Relaxed structures from a DFT study of atomic Ni adsorbed on Al/Ni-terminated NiAl(110)

They can include metastable forms and reference structures, such as a clean host or a free molecule. Learned potentials proposed many of the starting structures, and made any amorphous part.

A slab (Al32Ni33), relaxed in rev-vdW-DF2 with the first 32 atoms held:
65
Lattice="9.9787 0 0 -3.3262 9.408 0 0 0 20" pbc="T T F"
Ni 0 0 6
Al 2.495 0 6
Ni 4.989 0 6
Al 7.484 0 6
Al -0.832 2.352 6
Ni 1.663 2.352 6
Al 4.158 2.352 6
Ni 6.652 2.352 6
Ni -1.663 4.704 6
Al 0.832 4.704 6
Ni 3.326 4.704 6
Al 5.821 4.704 6
Al -2.495 7.056 6
Ni 0 7.056 6
Al 2.495 7.056 6
Ni 4.989 7.056 6
Al 0.832 1.176 8.037
Ni 3.326 1.176 8.037
Al 5.821 1.176 8.037
Ni 8.316 1.176 8.037
Ni 0 3.528 8.037
Al 2.495 3.528 8.037
Ni 4.989 3.528 8.037
Al 7.484 3.528 8.037
Al -0.832 5.88 8.037
Ni 1.663 5.88 8.037
Al 4.158 5.88 8.037
Ni 6.653 5.88 8.037
Ni -1.663 8.232 8.037
Al 0.832 8.232 8.037
Ni 3.326 8.232 8.037
Al 5.821 8.232 8.037
Al 2.479 0.011 10.05
Ni 4.967 -0.001 10.023
Al 0.853 4.735 10.022
Ni 3.349 4.705 10.023
Al 5.836 4.693 10.05
Ni 4.996 7.035 10.023
Ni -0.007 7.078 10.023
Al 2.495 7.056 10.041
Al 4.136 9.377 10.022
Ni 9.965 0.013 10.06
Ni 6.669 2.344 10.06
Al -0.832 2.352 10.14
Ni 1.646 2.36 10.06
Al 4.158 2.352 10.057
Ni -1.65 4.691 10.06
Al -2.495 7.056 10.057
Ni 8.174 0.976 12.01
Ni 3.3 1.18 11.978
Ni 5.015 3.524 11.978
Ni 0.141 3.727 12.01
Ni 1.69 5.919 11.976
Ni 6.665 5.857 11.978
Ni 3.299 8.194 11.976
Ni -1.675 8.256 11.978
Al 0.801 1.198 12.19
Al 5.769 1.156 12.171
Al 2.546 3.548 12.171
Al 7.514 3.507 12.19
Al -0.83 5.936 12.171
Al 4.172 5.87 12.171
Al 0.817 8.242 12.171
Al 5.819 8.177 12.171
Ni -0.832 2.352 13.576

A slab (Al32Ni33), relaxed in rev-vdW-DF2 with the first 32 atoms held:
65
Lattice="9.9787 0 0 -3.3262 9.408 0 0 0 20" pbc="T T F"
Ni 0 0 6
Al 2.495 0 6
Ni 4.989 0 6
Al 7.484 0 6
Al -0.832 2.352 6
Ni 1.663 2.352 6
Al 4.158 2.352 6
Ni 6.652 2.352 6
Ni -1.663 4.704 6
Al 0.832 4.704 6
Ni 3.326 4.704 6
Al 5.821 4.704 6
Al -2.495 7.056 6
Ni 0 7.056 6
Al 2.495 7.056 6
Ni 4.989 7.056 6
Al 0.832 1.176 8.037
Ni 3.326 1.176 8.037
Al 5.821 1.176 8.037
Ni 8.316 1.176 8.037
Ni 0 3.528 8.037
Al 2.495 3.528 8.037
Ni 4.989 3.528 8.037
Al 7.484 3.528 8.037
Al -0.832 5.88 8.037
Ni 1.663 5.88 8.037
Al 4.158 5.88 8.037
Ni 6.653 5.88 8.037
Ni -1.663 8.232 8.037
Al 0.832 8.232 8.037
Ni 3.326 8.232 8.037
Al 5.821 8.232 8.037
Ni 4.995 0.002 10.028
Ni 6.656 2.349 10.03
Ni 1.67 2.352 10.041
Al 0.835 4.711 10.044
Ni 3.327 4.702 10.023
Ni 8.314 4.697 10.028
Al 2.49 7.049 10.044
Ni 4.991 7.049 10.04
Ni -0.014 7.065 10.045
Ni -3.323 9.406 10.023
Al 2.497 0.002 10.068
Al 7.491 0.003 10.073
Al 9.146 2.344 10.073
Al 4.167 2.355 10.051
Al 5.821 4.694 10.051
Al 7.483 7.053 10.068
Ni 3.368 1.2 11.977
Ni 8.331 1.164 12.028
Ni 5.003 3.516 11.984
Ni 0.017 3.571 11.97
Ni 6.642 5.83 11.977
Ni 1.666 5.876 11.977
Ni -1.595 8.183 12.012
Ni 3.291 8.2 11.969
Al 0.862 1.25 12.137
Al 5.763 8.178 12.134
Al 5.842 1.169 12.166
Al 2.515 3.543 12.169
Al 7.498 3.51 12.166
Al -0.828 5.871 12.163
Al 4.15 5.855 12.169
Al 0.842 8.231 12.163
Ni -2.868 9.082 13.735

A slab (Al32Ni33), relaxed in rev-vdW-DF2 with the first 32 atoms held:
65
Lattice="9.9787 0 0 -3.3262 9.408 0 0 0 20" pbc="T T F"
Ni 0 0 6
Al 2.495 0 6
Ni 4.989 0 6
Al 7.484 0 6
Al -0.832 2.352 6
Ni 1.663 2.352 6
Al 4.158 2.352 6
Ni 6.652 2.352 6
Ni -1.663 4.704 6
Al 0.832 4.704 6
Ni 3.326 4.704 6
Al 5.821 4.704 6
Al -2.495 7.056 6
Ni 0 7.056 6
Al 2.495 7.056 6
Ni 4.989 7.056 6
Al 0.832 1.176 8.037
Ni 3.326 1.176 8.037
Al 5.821 1.176 8.037
Ni 8.316 1.176 8.037
Ni 0 3.528 8.037
Al 2.495 3.528 8.037
Ni 4.989 3.528 8.037
Al 7.484 3.528 8.037
Al -0.832 5.88 8.037
Ni 1.663 5.88 8.037
Al 4.158 5.88 8.037
Ni 6.653 5.88 8.037
Ni -1.663 8.232 8.037
Al 0.832 8.232 8.037
Ni 3.326 8.232 8.037
Al 5.821 8.232 8.037
Ni 0 0 10.034
Al 2.494 0.018 10.045
Ni 4.99 0 10.019
Al 4.141 2.346 10.045
Ni 6.637 2.33 10.023
Ni 1.643 2.366 10.041
Ni -1.663 4.704 10.018
Ni 3.326 4.704 10.034
Ni 5.01 7.041 10.042
Ni 0.015 7.078 10.023
Al 2.512 7.061 10.045
Al 4.158 9.39 10.045
Al -0.834 2.357 10.085
Al 0.826 4.704 10.084
Al 5.825 4.703 10.085
Al -2.492 7.051 10.085
Ni 8.294 1.1 11.973
Ni 3.306 1.191 11.984
Ni 4.925 3.482 11.974
Ni 1.726 5.925 11.974
Ni 3.346 8.218 11.984
Ni -1.641 8.307 11.974
Al 7.404 3.413 12.088
Ni -0.039 3.556 12.075
Ni 6.688 5.855 12.074
Al -0.751 5.994 12.088
Al 5.796 1.141 12.173
Al 0.809 1.205 12.171
Al 2.46 3.54 12.171
Al 4.192 5.868 12.171
Al 5.843 8.204 12.17
Al 0.856 8.267 12.172
Ni 8.301 4.714 13.69
